Relaxed structures from a DFT study of an adlayer of Cp on Al/Rh-terminated RhAl(110)

They can include metastable forms and reference structures, such as a clean host or a free molecule. Learned potentials proposed many of the starting structures, and made any amorphous part.

A slab (Al32C25H25Rh32), relaxed in rev-vdW-DF2 with the first 32 atoms held:
114
Lattice="10.3569 0 0 -3.4523 9.7646 0 0 0 25" pbc="T T F"
Rh 0.863 1.221 6
Al 3.452 1.221 6
Rh 6.042 1.221 6
Al 8.631 1.221 6
Al 0 3.662 6
Rh 2.589 3.662 6
Al 5.178 3.662 6
Rh 7.768 3.662 6
Rh -0.863 6.103 6
Al 1.726 6.103 6
Rh 4.315 6.103 6
Al 6.905 6.103 6
Al -1.726 8.544 6
Rh 0.863 8.544 6
Al 3.452 8.544 6
Rh 6.042 8.544 6
Al 0 0 8.114
Rh 2.589 0 8.114
Al 5.178 0 8.114
Rh 7.768 0 8.114
Rh -0.863 2.441 8.114
Al 1.726 2.441 8.114
Rh 4.315 2.441 8.114
Al 6.905 2.441 8.114
Al -1.726 4.882 8.114
Rh 0.863 4.882 8.114
Al 3.452 4.882 8.114
Rh 6.042 4.882 8.114
Rh -2.589 7.324 8.114
Al 0 7.324 8.114
Rh 2.589 7.324 8.114
Al 5.179 7.324 8.114
Rh 0.856 1.202 10.197
Al 3.468 1.223 10.214
Rh 6.038 1.23 10.21
Al 5.186 3.639 10.246
Rh 7.778 3.633 10.198
Al 0.006 3.669 10.237
Rh 2.58 3.682 10.168
Rh -0.872 6.106 10.191
Rh 4.307 6.109 10.186
Al 6.897 6.09 10.231
Rh 0.888 8.534 10.192
Rh 6.06 8.543 10.223
Al 3.46 8.555 10.244
Al 8.637 1.227 10.281
Al 1.734 6.116 10.277
Al -1.739 8.535 10.27
Rh 7.747 0.018 12.236
Rh 6.036 4.832 12.218
Rh 2.632 0.043 12.26
Rh 4.267 2.432 12.264
Rh -0.742 2.497 12.319
Al 1.739 2.46 12.264
Al 8.604 4.842 12.282
Rh 0.899 4.882 12.322
Rh 7.798 7.222 12.332
Al 0.008 7.335 12.301
Al 5.191 7.307 12.317
Al 3.459 4.893 12.352
Rh 2.628 7.361 12.364
Al 1.723 9.756 12.437
Al 0.022 0.012 12.559
Al 6.939 2.405 12.72
H 2.318 0.159 14.138
C -0.895 3.87 14.202
C 6.542 7.662 14.21
C 3.332 0.633 14.37
H 8.396 4.116 14.401
H 5.602 7.091 14.373
H 2.589 2.773 14.52
H 1.831 6.965 14.506
H 5.732 1.885 14.559
C 0.082 4.936 14.559
H -0.253 5.971 14.65
C 2.918 7.095 14.617
C 6.542 9.09 14.621
H 5.653 4.527 14.665
C 7.701 7.063 14.821
H 5.58 9.588 14.767
H 9.374 1.75 14.931
C 3.289 2.011 14.856
C 6.601 2.48 14.871
C -0.442 2.68 14.899
H 3.452 4.906 14.938
H 7.851 5.994 14.903
C 6.349 3.879 15.206
C 3.617 5.952 15.2
H 0.795 8.592 15.331
H 3.014 9.254 15.251
C 0.633 9.665 15.349
C 3.37 8.243 15.402
C 0.922 4.383 15.571
C -2.752 9.221 15.57
C 0.622 3.037 15.749
C -2.053 8.026 15.668
C 7.364 1.957 15.983
H 0.95 0.367 16.111
H 7.658 0.919 16.117
C 3.937 2.06 16.092
H 1.654 4.947 16.143
C 4.388 6.389 16.258
H -1.178 7.853 16.291
C 4.431 0.766 16.387
C 7.012 4.176 16.392
C 4.235 7.812 16.381
H 1.125 2.377 16.45
H 4.052 2.942 16.721
C 7.612 2.98 16.883
H 7.064 5.147 16.882
H 4.986 5.759 16.911
H 4.738 8.434 17.122
H 4.991 0.491 17.28
H 8.176 2.893 17.81

A slab (Al32C25H25Rh32), relaxed in rev-vdW-DF2 with the first 32 atoms held:
114
Lattice="10.3569 0 0 -3.4523 9.7646 0 0 0 25" pbc="T T F"
Rh 0.863 1.221 6
Al 3.452 1.221 6
Rh 6.042 1.221 6
Al 8.631 1.221 6
Al 0 3.662 6
Rh 2.589 3.662 6
Al 5.178 3.662 6
Rh 7.768 3.662 6
Rh -0.863 6.103 6
Al 1.726 6.103 6
Rh 4.315 6.103 6
Al 6.905 6.103 6
Al -1.726 8.544 6
Rh 0.863 8.544 6
Al 3.452 8.544 6
Rh 6.042 8.544 6
Al 0 0 8.114
Rh 2.589 0 8.114
Al 5.178 0 8.114
Rh 7.768 0 8.114
Rh -0.863 2.441 8.114
Al 1.726 2.441 8.114
Rh 4.315 2.441 8.114
Al 6.905 2.441 8.114
Al -1.726 4.882 8.114
Rh 0.863 4.882 8.114
Al 3.452 4.882 8.114
Rh 6.042 4.882 8.114
Rh -2.589 7.324 8.114
Al 0 7.324 8.114
Rh 2.589 7.324 8.114
Al 5.179 7.324 8.114
Rh 0.854 1.225 10.191
Rh 6.034 1.227 10.186
Al 8.623 1.208 10.232
Rh 2.614 3.653 10.192
Al 5.186 3.673 10.244
Rh 7.785 3.661 10.223
Rh -0.87 6.085 10.197
Al 1.742 6.106 10.213
Rh 4.312 6.113 10.211
Al 3.46 8.523 10.246
Rh 6.052 8.515 10.198
Al -1.72 8.552 10.237
Rh 0.854 8.565 10.168
Al 3.461 1.235 10.277
Al -0.013 3.653 10.269
Al 6.911 6.11 10.282
Rh 6.02 4.902 12.237
Rh 4.31 9.716 12.22
Rh 2.626 0.002 12.322
Rh 9.525 2.343 12.332
Al 6.918 2.426 12.32
Al 1.734 2.453 12.3
Rh 0.905 4.927 12.258
Al 0.013 7.343 12.264
Rh 2.541 7.316 12.263
Rh -2.468 7.381 12.32
Al 6.878 9.726 12.281
Al 5.184 0.011 12.351
Rh 4.354 2.481 12.363
Al 3.448 4.876 12.441
Al -1.704 4.896 12.56
Al 5.213 7.288 12.72
H 0.603 5.041 14.136
C 8.271 2.785 14.213
C -2.619 8.761 14.201
H 7.331 2.213 14.378
C 1.617 5.518 14.365
H 6.673 9.008 14.398
H 3.571 2.09 14.496
H 0.871 7.657 14.521
C 1.812 0.059 14.558
H 1.479 1.095 14.65
C 4.658 2.219 14.617
C 8.273 4.212 14.624
H 4.009 6.773 14.561
H 3.926 9.416 14.658
C 9.433 2.186 14.817
H 7.312 4.711 14.773
H 5.187 0.03 14.944
H 9.581 1.117 14.9
H 7.645 6.64 14.93
C 1.567 6.893 14.859
C 4.877 7.37 14.871
C -2.168 7.569 14.896
C 5.351 1.075 15.206
H 4.753 4.379 15.245
C 4.623 8.771 15.2
H 2.535 3.711 15.321
C 2.371 4.784 15.343
C 5.106 3.367 15.402
C -1.017 4.344 15.568
C -0.8 9.268 15.568
C -0.318 3.148 15.663
C -1.103 7.923 15.746
C 5.639 6.852 15.987
H 3.386 0.066 16.14
H -0.765 5.254 16.108
H 5.933 5.815 16.126
C 2.214 6.939 16.095
C 6.115 1.515 16.269
H 0.56 2.975 16.283
C 5.965 2.938 16.387
C 2.712 5.645 16.386
H -0.601 7.261 16.446
C 5.286 9.073 16.386
H 2.326 7.819 16.727
H 8.789 0.281 16.872
H 6.707 0.884 16.928
C 5.886 7.88 16.881
H 6.463 3.561 17.13
H 3.272 5.368 17.278
H 6.449 7.797 17.81

A slab (Al32C25H25Rh32), relaxed in rev-vdW-DF2 with the first 32 atoms held:
114
Lattice="10.3569 0 0 -3.4523 9.7646 0 0 0 25" pbc="T T F"
Rh 0.863 1.221 6
Al 3.452 1.221 6
Rh 6.042 1.221 6
Al 8.631 1.221 6
Al 0 3.662 6
Rh 2.589 3.662 6
Al 5.178 3.662 6
Rh 7.768 3.662 6
Rh -0.863 6.103 6
Al 1.726 6.103 6
Rh 4.315 6.103 6
Al 6.905 6.103 6
Al -1.726 8.544 6
Rh 0.863 8.544 6
Al 3.452 8.544 6
Rh 6.042 8.544 6
Al 0 0 8.114
Rh 2.589 0 8.114
Al 5.178 0 8.114
Rh 7.768 0 8.114
Rh -0.863 2.441 8.114
Al 1.726 2.441 8.114
Rh 4.315 2.441 8.114
Al 6.905 2.441 8.114
Al -1.726 4.882 8.114
Rh 0.863 4.882 8.114
Al 3.452 4.882 8.114
Rh 6.042 4.882 8.114
Rh -2.589 7.324 8.114
Al 0 7.324 8.114
Rh 2.589 7.324 8.114
Al 5.179 7.324 8.114
Rh 0.844 1.228 10.208
Al 3.44 1.231 10.237
Rh 6.016 1.246 10.16
Rh 2.592 3.658 10.206
Rh 7.788 3.661 10.212
Rh -0.847 6.097 10.241
Al 1.72 6.093 10.244
Rh 4.322 6.09 10.182
Al 6.917 6.103 10.213
Al -1.728 8.537 10.248
Rh 0.862 8.524 10.19
Al 3.46 8.556 10.196
Rh 6.037 8.555 10.199
Al 8.628 1.22 10.257
Al 0.001 3.669 10.291
Al 5.181 3.678 10.266
Rh 2.585 0.036 12.227
Rh 7.678 0.011 12.225
Rh 7.716 7.305 12.22
Rh 2.65 7.376 12.228
Al 5.145 0.037 12.264
Al 6.86 2.449 12.323
Rh 9.439 2.412 12.334
Rh 0.925 4.907 12.315
Rh 6.05 4.969 12.283
Al 1.708 2.459 12.377
Rh 4.336 2.463 12.354
Al 3.485 4.878 12.41
Al 5.147 7.346 12.365
Al 6.91 9.734 12.429
Al 8.617 4.856 12.487
Al 0.028 7.399 12.498
H 2.384 7.279 14.149
H 6.134 4.856 14.222
C 3.307 7.902 14.344
H 0.191 4.868 14.36
C 7.18 5.296 14.36
H -1.123 7.131 14.416
H 3.824 1.51 14.541
C 10.05 0.137 14.559
C 9.621 1.52 14.581
C 4.345 2.478 14.6
C -0.031 7.115 14.587
H 5.877 9.09 14.631
H 5.675 0.08 14.657
H 8.559 1.734 14.656
C 0.564 5.795 14.818
H 8.17 3.362 14.923
H 2.543 3.821 14.864
H 6.573 7.4 14.879
C 3.087 9.23 14.898
C 1.005 0.085 15.095
C 8.064 4.416 15.111
H 4.578 6.235 15.121
C 7.186 6.546 15.111
C 0.32 2.265 15.182
C 3.562 3.587 15.159
C 4.266 7.27 15.206
H 6.396 1.778 15.263
H -1.877 8.942 15.263
C 5.577 2.476 15.386
H 0.282 3.319 15.435
C 1.374 1.387 15.483
C 0.437 7.942 15.672
H 0.184 8.99 15.83
H 2.302 1.665 15.972
C 1.35 5.867 15.963
C 3.858 9.36 16.052
C 4.263 4.151 16.203
C 8.513 5.083 16.24
C 7.961 6.39 16.248
C 4.583 8.153 16.235
C 5.509 3.459 16.343
H 1.892 5.048 16.425
C 1.249 7.18 16.497
H 7.331 0.452 16.724
H 3.947 4.984 16.828
H -1.204 4.659 17.013
H -2.21 7.153 17.004
H 5.283 7.953 17.047
H 6.276 3.697 17.076
H 1.76 7.535 17.391

A slab (Al32C30H30Rh32), relaxed in rev-vdW-DF2 with the first 32 atoms held:
124
Lattice="10.3569 0 0 -3.4523 9.7646 0 0 0 25" pbc="T T F"
Rh 0.863 1.221 6
Al 3.452 1.221 6
Rh 6.042 1.221 6
Al 8.631 1.221 6
Al 0 3.662 6
Rh 2.589 3.662 6
Al 5.178 3.662 6
Rh 7.768 3.662 6
Rh -0.863 6.103 6
Al 1.726 6.103 6
Rh 4.315 6.103 6
Al 6.905 6.103 6
Al -1.726 8.544 6
Rh 0.863 8.544 6
Al 3.452 8.544 6
Rh 6.042 8.544 6
Al 0 0 8.114
Rh 2.589 0 8.114
Al 5.178 0 8.114
Rh 7.768 0 8.114
Rh -0.863 2.441 8.114
Al 1.726 2.441 8.114
Rh 4.315 2.441 8.114
Al 6.905 2.441 8.114
Al -1.726 4.882 8.114
Rh 0.863 4.882 8.114
Al 3.452 4.882 8.114
Rh 6.042 4.882 8.114
Rh -2.589 7.324 8.114
Al 0 7.324 8.114
Rh 2.589 7.324 8.114
Al 5.179 7.324 8.114
Rh 0.865 1.204 10.211
Al 3.455 1.237 10.239
Rh 6.03 1.234 10.179
Al 8.65 1.228 10.248
Rh 2.584 3.653 10.176
Al 5.189 3.667 10.202
Rh 7.784 3.659 10.24
Rh -0.862 6.086 10.211
Al 1.729 6.12 10.239
Rh 4.304 6.116 10.179
Al 6.924 6.11 10.248
Rh 0.857 8.535 10.176
Al 3.463 8.55 10.202
Rh 6.058 8.542 10.239
Al -0.008 3.658 10.268
Al -1.734 8.54 10.268
Rh 7.723 0.013 12.189
Rh 5.997 4.896 12.189
Rh 2.652 0.048 12.302
Rh -0.817 2.429 12.301
Rh 4.334 2.532 12.285
Rh 0.926 4.93 12.302
Al 3.414 4.873 12.283
Rh -2.543 7.312 12.301
Rh 2.607 7.414 12.285
Al 1.688 9.755 12.283
Al 1.743 2.44 12.369
Al 6.87 2.418 12.4
Al 0.016 7.323 12.368
Al 5.144 7.3 12.4
Al 8.618 4.879 12.653
Al 6.892 9.761 12.651
H 4.269 1.972 14.186
H 2.544 6.854 14.188
H 6.545 0.53 14.331
H 0.194 4.348 14.345
H 4.822 5.414 14.331
H -1.533 9.231 14.345
H 8.951 2.06 14.357
H 7.113 4.004 14.352
H 7.225 6.943 14.355
H 5.386 8.886 14.351
C 2.645 0.283 14.506
C 5.272 2.409 14.456
C 0.919 5.166 14.506
C 3.547 7.292 14.456
C 8.145 4.168 14.699
C 6.418 9.05 14.697
C 6.311 1.464 14.844
H 1.213 2.001 14.845
C 4.587 6.347 14.845
H -0.514 6.884 14.844
C 9.019 3.013 14.903
C 7.292 7.896 14.9
C 2.097 1.457 15.178
H 2.568 3.814 15.192
C 0.369 6.34 15.178
H 0.843 8.696 15.191
C 1.99 4.712 15.376
C 0.265 9.594 15.375
C 5.171 3.318 15.572
C 3.446 8.2 15.573
H 4.429 4.096 15.682
H 2.704 8.978 15.684
C 9.972 0.048 15.911
C 8.246 4.93 15.912
H 9.359 0.906 16.145
C 6.78 1.8 16.112
C -0.654 3.199 16.114
H 7.633 5.788 16.146
C 5.054 6.681 16.114
C -2.38 8.081 16.112
C 2.781 1.657 16.365
C 1.052 6.539 16.365
C 3.765 0.628 16.497
H 0.115 2.559 16.535
C 2.036 5.511 16.498
H -1.61 7.441 16.532
C 6.074 2.942 16.558
C 4.347 7.822 16.56
H 7.504 1.234 16.691
C -1.168 4.351 16.747
H 5.777 6.114 16.693
C -2.894 9.232 16.745
H 2.588 2.443 17.094
H 0.859 7.325 17.095
H 4.449 0.52 17.338
H 2.719 5.402 17.34
H 6.189 3.421 17.529
H 4.462 8.3 17.532
H -0.86 4.72 17.724
H -2.585 9.601 17.722

A slab (Al32C30H30Rh32), relaxed in rev-vdW-DF2 with the first 32 atoms held:
124
Lattice="10.3569 0 0 -3.4523 9.7646 0 0 0 25" pbc="T T F"
Rh 0.863 1.221 6
Al 3.452 1.221 6
Rh 6.042 1.221 6
Al 8.631 1.221 6
Al 0 3.662 6
Rh 2.589 3.662 6
Al 5.178 3.662 6
Rh 7.768 3.662 6
Rh -0.863 6.103 6
Al 1.726 6.103 6
Rh 4.315 6.103 6
Al 6.905 6.103 6
Al -1.726 8.544 6
Rh 0.863 8.544 6
Al 3.452 8.544 6
Rh 6.042 8.544 6
Al 0 0 8.114
Rh 2.589 0 8.114
Al 5.178 0 8.114
Rh 7.768 0 8.114
Rh -0.863 2.441 8.114
Al 1.726 2.441 8.114
Rh 4.315 2.441 8.114
Al 6.905 2.441 8.114
Al -1.726 4.882 8.114
Rh 0.863 4.882 8.114
Al 3.452 4.882 8.114
Rh 6.042 4.882 8.114
Rh -2.589 7.324 8.114
Al 0 7.324 8.114
Rh 2.589 7.324 8.114
Al 5.179 7.324 8.114
Rh 0.88 1.217 10.24
Rh 6.037 1.21 10.176
Al 8.642 1.225 10.202
Rh 2.591 3.643 10.211
Al 0.019 3.668 10.248
Al 5.181 3.677 10.24
Rh 7.756 3.673 10.179
Rh -0.846 6.099 10.24
Rh 4.31 6.092 10.176
Al 6.916 6.107 10.202
Al -1.707 8.55 10.248
Rh 0.865 8.525 10.211
Al 3.455 8.559 10.24
Rh 6.03 8.556 10.179
Al 3.444 1.215 10.268
Al 1.718 6.097 10.268
Rh 9.45 2.453 12.189
Rh 7.724 7.335 12.189
Rh 7.786 0.088 12.285
Al 6.867 2.429 12.284
Rh 4.378 2.486 12.302
Rh 0.91 4.866 12.302
Rh 6.06 4.971 12.285
Al 5.141 7.311 12.284
Rh 2.652 7.369 12.302
Rh -0.816 9.749 12.302
Al 3.469 4.878 12.368
Al 8.596 4.857 12.401
Al 6.87 9.739 12.401
Al 1.743 9.761 12.368
Al 1.715 2.433 12.653
Al -0.011 7.315 12.653
H 5.997 4.407 14.189
H 4.271 9.289 14.189
H 3.651 1.894 14.346
H 8.273 2.967 14.331
H 1.924 6.777 14.345
H 6.547 7.849 14.33
H 0.209 1.553 14.355
H 0.323 4.489 14.355
H -1.518 6.435 14.355
H -1.403 9.372 14.355
C 4.377 2.711 14.506
C 6.999 4.846 14.457
C 2.65 7.593 14.506
C 5.273 9.728 14.457
C 1.242 1.715 14.699
C -0.484 6.598 14.699
C 8.039 3.9 14.846
C 6.313 8.782 14.845
C 2.116 0.561 14.901
H 2.946 4.428 14.851
C 0.39 5.443 14.9
H 1.22 9.311 14.851
H 6.027 1.356 15.186
C 3.829 3.882 15.182
H 4.3 6.238 15.186
C 2.103 8.764 15.182
C 5.45 2.254 15.373
C 3.724 7.136 15.373
C 8.625 0.87 15.575
C 6.898 5.753 15.575
H 7.884 1.649 15.685
H 6.157 6.532 15.686
C 1.345 2.476 15.914
C -0.382 7.359 15.913
C 2.801 0.744 16.112
H 0.732 3.334 16.148
C 8.506 4.234 16.114
C 1.075 5.627 16.111
H -0.994 8.216 16.148
C 6.78 9.116 16.114
C 4.514 4.079 16.369
C 2.788 8.961 16.369
H 3.571 0.104 16.531
C 5.498 3.05 16.497
H 1.845 4.986 16.53
C 3.772 7.932 16.497
C 9.525 0.492 16.561
C 7.799 5.375 16.562
C 2.288 1.895 16.747
H -1.127 3.667 16.693
C 0.562 6.778 16.746
H -2.852 8.549 16.692
H 4.322 4.864 17.1
H 2.596 9.746 17.1
H 6.182 2.938 17.338
H 4.456 7.82 17.337
H 9.642 0.969 17.534
H 7.915 5.852 17.534
H 2.597 2.263 17.724
H 0.872 7.145 17.723

A slab (Al32C30H30Rh32), relaxed in rev-vdW-DF2 with the first 32 atoms held:
124
Lattice="10.3569 0 0 -3.4523 9.7646 0 0 0 25" pbc="T T F"
Rh 0.863 1.221 6
Al 3.452 1.221 6
Rh 6.042 1.221 6
Al 8.631 1.221 6
Al 0 3.662 6
Rh 2.589 3.662 6
Al 5.178 3.662 6
Rh 7.768 3.662 6
Rh -0.863 6.103 6
Al 1.726 6.103 6
Rh 4.315 6.103 6
Al 6.905 6.103 6
Al -1.726 8.544 6
Rh 0.863 8.544 6
Al 3.452 8.544 6
Rh 6.042 8.544 6
Al 0 0 8.114
Rh 2.589 0 8.114
Al 5.178 0 8.114
Rh 7.768 0 8.114
Rh -0.863 2.441 8.114
Al 1.726 2.441 8.114
Rh 4.315 2.441 8.114
Al 6.905 2.441 8.114
Al -1.726 4.882 8.114
Rh 0.863 4.882 8.114
Al 3.452 4.882 8.114
Rh 6.042 4.882 8.114
Rh -2.589 7.324 8.114
Al 0 7.324 8.114
Rh 2.589 7.324 8.114
Al 5.179 7.324 8.114
Rh 0.846 1.231 10.177
Al 3.456 1.22 10.211
Rh 6.053 1.242 10.233
Rh 7.772 3.648 10.225
Al -0.004 3.667 10.218
Rh 2.601 3.653 10.152
Rh -0.88 6.113 10.177
Al 1.73 6.103 10.211
Rh 4.326 6.124 10.233
Al -1.73 8.549 10.218
Rh 0.875 8.536 10.152
Rh 6.045 8.53 10.225
Al 8.628 1.218 10.285
Al 5.203 3.656 10.287
Al 6.902 6.1 10.285
Al 3.477 8.538 10.287
Rh 0.896 4.857 12.176
Rh -0.83 9.739 12.176
Al 1.754 2.436 12.332
Rh 4.258 2.355 12.303
Rh -0.761 2.478 12.312
Al 3.468 4.828 12.255
Rh 6.111 4.865 12.329
Rh 2.531 7.237 12.303
Al 0.028 7.319 12.332
Rh -2.487 7.36 12.312
Al 1.741 9.71 12.255
Rh 4.385 9.748 12.329
Al 0.051 0 12.393
Al -1.675 4.882 12.393
Al 6.904 2.428 12.675
Al 5.178 7.31 12.676
H 1.926 2.588 14.237
H 0.2 7.471 14.237
H 8.906 2.052 14.301
C 3.039 2.363 14.253
H 7.18 6.934 14.301
C 1.313 7.245 14.253
H 5.486 1.538 14.402
H 5.525 4.44 14.379
H 3.759 6.42 14.402
H 3.799 9.322 14.38
C -0.753 2.884 14.534
C -2.479 7.766 14.534
H 2.88 0.114 14.621
H 1.153 4.996 14.621
C 6.528 1.698 14.712
H 8.121 4.581 14.734
C 4.802 6.58 14.712
H 6.395 9.463 14.735
C 7.405 0.532 14.872
C 5.679 5.414 14.872
C 3.183 1.091 15.004
C 1.457 5.973 15.004
C -1.343 4.083 15.114
H 3.36 4.459 15.074
C -3.069 8.965 15.114
H 1.634 9.341 15.074
C 3.465 3.393 15.227
C 1.739 8.275 15.227
H 0.823 1.555 15.408
H -0.903 6.437 15.408
C 0.261 2.476 15.476
C -1.465 7.358 15.476
C 6.699 2.473 15.908
C 4.973 7.356 15.909
C 8.104 0.701 16.078
H 6.125 3.352 16.145
C 6.377 5.584 16.078
H 4.399 8.234 16.145
C 3.657 1.359 16.257
C -0.721 4.347 16.324
C 1.931 6.241 16.257
C -2.447 9.229 16.324
C 3.806 2.785 16.4
C 2.08 7.667 16.4
H 8.864 0.053 16.494
C 0.27 3.347 16.546
H 7.138 4.935 16.494
C -1.456 8.23 16.546
C 7.634 1.865 16.724
C 5.907 6.747 16.724
H 0.772 0.276 17.011
H 3.882 0.621 17.026
H -0.955 5.158 17.011
H 2.156 5.503 17.026
H 4.117 3.297 17.312
H 2.391 8.179 17.312
H 0.902 3.264 17.43
H -0.823 8.147 17.429
H 7.983 2.229 17.689
H 6.257 7.112 17.689
